Relaxed structures from a DFT study of CHCHCH adsorbed on Si-terminated NiSi2(111)

They can include metastable forms and reference structures, such as a clean host or a free molecule. Learned potentials proposed many of the starting structures, and made any amorphous part.

A slab (C3H3Ni36Si72), relaxed in rev-vdW-DF2 with the first 54 atoms held:
114
Lattice="11.5344 0 0 -5.7672 9.9891 0 0 0 27.5" pbc="T T F"
Si 0 2.22 6
Si 3.845 2.22 6
Si 7.69 2.22 6
Si -1.922 5.55 6
Si 1.922 5.55 6
Si 5.767 5.55 6
Si -3.845 8.879 6
Si 0 8.879 6
Si 3.845 8.879 6
Ni 1.922 1.11 6.785
Ni 5.767 1.11 6.785
Ni 9.612 1.11 6.785
Ni 0 4.44 6.785
Ni 3.845 4.44 6.785
Ni 7.69 4.44 6.785
Ni -1.922 7.769 6.785
Ni 1.922 7.769 6.785
Ni 5.767 7.769 6.785
Si 0 0 7.57
Si 3.845 0 7.57
Si 7.69 0 7.57
Si -1.922 3.33 7.57
Si 1.922 3.33 7.57
Si 5.767 3.33 7.57
Si -3.845 6.659 7.57
Si 0 6.659 7.57
Si 3.845 6.659 7.57
Si 1.922 1.11 9.139
Si 5.767 1.11 9.139
Si 9.612 1.11 9.139
Si 0 4.44 9.139
Si 3.845 4.44 9.139
Si 7.69 4.44 9.139
Si -1.922 7.769 9.139
Si 1.922 7.769 9.139
Si 5.767 7.769 9.139
Ni 0 0 9.924
Ni 3.845 0 9.924
Ni 7.69 0 9.924
Ni -1.922 3.33 9.924
Ni 1.922 3.33 9.924
Ni 5.767 3.33 9.924
Ni -3.845 6.659 9.924
Ni 0 6.659 9.924
Ni 3.845 6.659 9.924
Si 0 2.22 10.709
Si 3.845 2.22 10.709
Si 7.69 2.22 10.709
Si -1.922 5.55 10.709
Si 1.922 5.55 10.709
Si 5.767 5.55 10.709
Si -3.845 8.879 10.709
Si 0 8.879 10.709
Si 3.845 8.879 10.709
Si -1.889 3.313 12.279
Si 1.954 3.308 12.271
Si 5.801 3.311 12.273
Si -3.807 6.639 12.28
Si 0.031 6.638 12.275
Si 3.878 6.639 12.274
Si -5.734 9.967 12.276
Si -1.895 9.968 12.275
Si 1.948 9.974 12.263
Ni 3.862 8.865 13.05
Ni 0.038 2.193 13.07
Ni 3.879 2.2 13.052
Ni 7.723 2.197 13.061
Ni -1.885 5.53 13.079
Ni 1.958 5.526 13.055
Ni 5.805 5.526 13.062
Ni -3.808 8.856 13.073
Ni 0.036 8.862 13.053
Si 5.802 1.089 13.847
Si 1.952 7.745 13.848
Si 5.789 7.749 13.813
Si 1.964 1.084 13.867
Si 9.645 1.089 13.857
Si 0.043 4.413 13.856
Si 3.88 4.417 13.851
Si 7.725 4.415 13.853
Si -1.877 7.746 13.87
Si 3.89 2.232 15.426
Si 7.722 2.179 15.442
Si 1.976 5.51 15.43
Si 0.059 8.856 15.416
Si 3.873 8.853 15.428
Si 0.059 2.158 15.458
Si -1.86 5.5 15.473
Si 5.808 5.512 15.461
Si -3.777 8.83 15.458
Ni 5.79 7.744 16.083
Ni 1.999 1.052 16.185
Ni 5.784 1.075 16.152
Ni 9.651 1.074 16.166
Ni 0.066 4.373 16.163
Ni 3.886 4.423 16.166
Ni 7.731 4.397 16.15
Ni -1.821 7.71 16.17
Ni 1.959 7.738 16.157
Si -1.888 3.294 16.89
Si 1.988 3.273 16.901
Si 5.807 3.292 16.905
Si -3.804 6.638 16.884
Si 0.08 6.585 16.9
Si 3.898 6.647 16.882
Si -5.719 9.941 16.899
Si 1.949 9.964 16.9
Si -1.878 9.96 16.957
C -1.68 8.495 18.111
H -0.677 8.569 18.566
C -3.695 7.127 18.678
C -2.693 7.966 19.028
H 7.092 6.812 19.412
H -2.605 8.289 20.076

A slab (C3H3Ni36Si72), relaxed in rev-vdW-DF2 with the first 54 atoms held:
114
Lattice="11.5344 0 0 -5.7672 9.9891 0 0 0 27.5" pbc="T T F"
Si 0 2.22 6
Si 3.845 2.22 6
Si 7.69 2.22 6
Si -1.922 5.55 6
Si 1.922 5.55 6
Si 5.767 5.55 6
Si -3.845 8.879 6
Si 0 8.879 6
Si 3.845 8.879 6
Ni 1.922 1.11 6.785
Ni 5.767 1.11 6.785
Ni 9.612 1.11 6.785
Ni 0 4.44 6.785
Ni 3.845 4.44 6.785
Ni 7.69 4.44 6.785
Ni -1.922 7.769 6.785
Ni 1.922 7.769 6.785
Ni 5.767 7.769 6.785
Si 0 0 7.57
Si 3.845 0 7.57
Si 7.69 0 7.57
Si -1.922 3.33 7.57
Si 1.922 3.33 7.57
Si 5.767 3.33 7.57
Si -3.845 6.659 7.57
Si 0 6.659 7.57
Si 3.845 6.659 7.57
Si 1.922 1.11 9.139
Si 5.767 1.11 9.139
Si 9.612 1.11 9.139
Si 0 4.44 9.139
Si 3.845 4.44 9.139
Si 7.69 4.44 9.139
Si -1.922 7.769 9.139
Si 1.922 7.769 9.139
Si 5.767 7.769 9.139
Ni 0 0 9.924
Ni 3.845 0 9.924
Ni 7.69 0 9.924
Ni -1.922 3.33 9.924
Ni 1.922 3.33 9.924
Ni 5.767 3.33 9.924
Ni -3.845 6.659 9.924
Ni 0 6.659 9.924
Ni 3.845 6.659 9.924
Si 0 2.22 10.709
Si 3.845 2.22 10.709
Si 7.69 2.22 10.709
Si -1.922 5.55 10.709
Si 1.922 5.55 10.709
Si 5.767 5.55 10.709
Si -3.845 8.879 10.709
Si 0 8.879 10.709
Si 3.845 8.879 10.709
Si -1.903 3.319 12.288
Si 1.945 3.299 12.268
Si 5.798 3.313 12.28
Si -3.815 6.64 12.279
Si 0.025 6.633 12.274
Si 3.882 6.638 12.272
Si -5.73 9.985 12.268
Si -1.895 9.973 12.271
Si 1.958 9.981 12.274
Ni 1.955 5.505 13.031
Ni 0.03 8.863 13.049
Ni 3.9 8.874 13.031
Ni 0.017 2.21 13.081
Ni 3.873 2.193 13.062
Ni 7.712 2.196 13.081
Ni -1.889 5.542 13.081
Ni 5.798 5.531 13.063
Ni -3.808 8.867 13.061
Si 1.972 7.741 13.743
Si 1.94 1.099 13.858
Si 5.796 1.085 13.86
Si 9.634 1.088 13.883
Si 0.03 4.431 13.883
Si 3.883 4.411 13.85
Si 7.723 4.421 13.87
Si -1.886 7.757 13.86
Si 5.811 7.751 13.851
Si 3.877 2.183 15.443
Si 2.012 5.479 15.413
Si 0.072 8.837 15.412
Si 3.949 8.835 15.413
Si -3.797 8.868 15.443
Si 0.002 2.218 15.47
Si 7.727 2.172 15.498
Si -1.863 5.54 15.498
Si 5.835 5.51 15.454
Ni 2.038 7.702 15.977
Ni 1.92 1.111 16.159
Ni 5.792 1.058 16.151
Ni 9.627 1.052 16.197
Ni 3.919 4.386 16.16
Ni 7.756 4.401 16.168
Ni 0.056 4.454 16.198
Ni 5.85 7.729 16.161
Ni -1.865 7.774 16.151
Si 3.839 0.003 16.883
Si -1.864 3.295 16.947
Si 1.967 3.33 16.896
Si 5.823 3.291 16.906
Si -3.784 6.63 16.906
Si 3.882 6.637 16.877
Si 0.152 6.712 16.914
Si 1.952 9.83 16.914
Si 5.788 9.949 16.897
C -0.158 7.485 18.557
C 1.13 9.711 18.557
C 0.32 8.694 19.091
H 7.043 0.589 19.213
H -0.837 6.925 19.213
H -0.056 8.911 20.099
